Relaxed crystal structures

Hf5GaSb3 (P63/mcm), relaxed in r2SCAN:
{"group": "P6_3/mcm", "cell": {"a": 8.583, "c": 5.76}, "sites": [["Hf", "4d", "1/3", "2/3", 0], ["Hf", "6g", 0.2682, 0, 0.25], ["Ga", "2b", 0, 0, 0], ["Sb", "6g", 0.6098, 0, 0.25]]}

LaHfSb (I4/mmm), relaxed in r2SCAN:
{"group": "I4/mmm", "cell": {"a": 4.364, "c": 17.597}, "sites": [["La", "4e", 0, 0, 0.3225], ["Hf", "4c", 0, 0.5, 0], ["Sb", "4e", 0, 0, 0.1191]]}

CsHf2Sb2O (P4/mmm), relaxed in r2SCAN:
{"group": "P4/mmm", "cell": {"a": 4.368, "c": 8.944}, "sites": [["Cs", "1a", 0, 0, 0], ["Hf", "2e", 0, 0.5, 0.5], ["Sb", "2h", 0.5, 0.5, 0.2735], ["O", "1b", 0, 0, 0.5]]}

CsHf2Sb2N (P4/mmm), relaxed in r2SCAN:
{"group": "P4/mmm", "cell": {"a": 4.396, "c": 8.771}, "sites": [["Cs", "1a", 0, 0, 0], ["Hf", "2e", 0, 0.5, 0.5], ["Sb", "2h", 0.5, 0.5, 0.2705], ["N", "1b", 0, 0, 0.5]]}

Cs2Hf4Sb4ON (P4/mmm), relaxed in r2SCAN:
{"group": "P4/mmm", "cell": {"a": 6.196, "c": 8.904}, "sites": [["Cs", "1a", 0, 0, 0], ["Cs", "1c", 0.5, 0.5, 0], ["Hf", "4k", 0.2542, 0.2542, 0.5], ["Sb", "4i", 0, 0.5, 0.2727], ["O", "1b", 0, 0, 0.5], ["N", "1d", 0.5, 0.5, 0.5]]}

CsBaHf4Sb4N2 (P4/mmm), relaxed in r2SCAN:
{"group": "P4/mmm", "cell": {"a": 4.387, "c": 16.666}, "sites": [["Ba", "1a", 0, 0, 0], ["Cs", "1b", 0, 0, 0.5], ["Hf", "4i", 0, 0.5, 0.2362], ["Sb", "2h", 0.5, 0.5, 0.1125], ["Sb", "2h", 0.5, 0.5, 0.3563], ["N", "2g", 0, 0, 0.2308]]}

K2Hf4Sb4ON (P4/mmm), relaxed in r2SCAN:
{"group": "P4/mmm", "cell": {"a": 6.178, "c": 8.088}, "sites": [["K", "1a", 0, 0, 0], ["K", "1c", 0.5, 0.5, 0], ["Hf", "4k", 0.2541, 0.2541, 0.5], ["Sb", "4i", 0, 0.5, 0.2489], ["O", "1b", 0, 0, 0.5], ["N", "1d", 0.5, 0.5, 0.5]]}

CsKHf4Sb4ON (P4/mmm), relaxed in r2SCAN:
{"group": "P4/mmm", "cell": {"a": 6.191, "c": 8.578}, "sites": [["Cs", "1a", 0, 0, 0], ["K", "1c", 0.5, 0.5, 0], ["Hf", "4k", 0.254, 0.254, 0.5], ["Sb", "4i", 0, 0.5, 0.2639], ["O", "1b", 0, 0, 0.5], ["N", "1d", 0.5, 0.5, 0.5]]}

RbKHf4Sb4ON (P4/mmm), relaxed in r2SCAN:
{"group": "P4/mmm", "cell": {"a": 6.187, "c": 8.264}, "sites": [["Rb", "1a", 0, 0, 0], ["K", "1c", 0.5, 0.5, 0], ["Hf", "4k", 0.2542, 0.2542, 0.5], ["Sb", "4i", 0, 0.5, 0.2548], ["O", "1b", 0, 0, 0.5], ["N", "1d", 0.5, 0.5, 0.5]]}

KHf2Sb2O (P4/mbm), relaxed in r2SCAN:
{"group": "P4/mbm", "cell": {"a": 6.14, "c": 8.318}, "sites": [["K", "2a", 0, 0, 0], ["Hf", "4h", 0.2414, 0.7414, 0.5], ["Sb", "4f", 0, 0.5, 0.2539], ["O", "2b", 0, 0, 0.5]]}

RbKHf4Sb4ON (P4/mmm), relaxed in r2SCAN:
{"group": "P4/mmm", "cell": {"a": 6.185, "c": 16.534}, "sites": [["K", "1a", 0, 0, 0], ["K", "1c", 0.5, 0.5, 0], ["Rb", "1b", 0, 0, 0.5], ["Rb", "1d", 0.5, 0.5, 0.5], ["Hf", "8r", 0.2541, 0.2541, 0.2442], ["Sb", "4i", 0, 0.5, 0.1218], ["Sb", "4i", 0, 0.5, 0.3671], ["O", "2g", 0, 0, 0.2435], ["N", "2h", 0.5, 0.5, 0.2438]]}

RbKHf4Sb4ON (P2/m), relaxed in r2SCAN:
{"group": "P2/m", "cell": {"a": 8.366, "b": 3.199, "c": 10.912, "beta": 89.01}, "sites": [["K", "1a", 0, 0, 0], ["Rb", "1e", 0.5, 0.5, 0], ["N", "1c", 0, 0, 0.5], ["O", "1h", 0.5, 0.5, 0.5], ["Hf", "2m", 0.3164, 0, 0.5342], ["Hf", "2n", 0.9459, 0.5, 0.6276], ["Sb", "2m", 0.7008, 0, 0.7501], ["Sb", "2n", 0.2364, 0.5, 0.76]]}

Li2Hf4Sb4ON (P2/m), relaxed in r2SCAN:
{"group": "P2/m", "cell": {"a": 6.653, "b": 3.253, "c": 10.688, "beta": 90.92}, "sites": [["Li", "1a", 0, 0, 0], ["Li", "1e", 0.5, 0.5, 0], ["N", "1c", 0, 0, 0.5], ["O", "1h", 0.5, 0.5, 0.5], ["Hf", "2m", 0.3359, 0, 0.6023], ["Hf", "2n", 0.8682, 0.5, 0.6117], ["Sb", "2m", 0.6691, 0, 0.8014], ["Sb", "2n", 0.1811, 0.5, 0.8043]]}
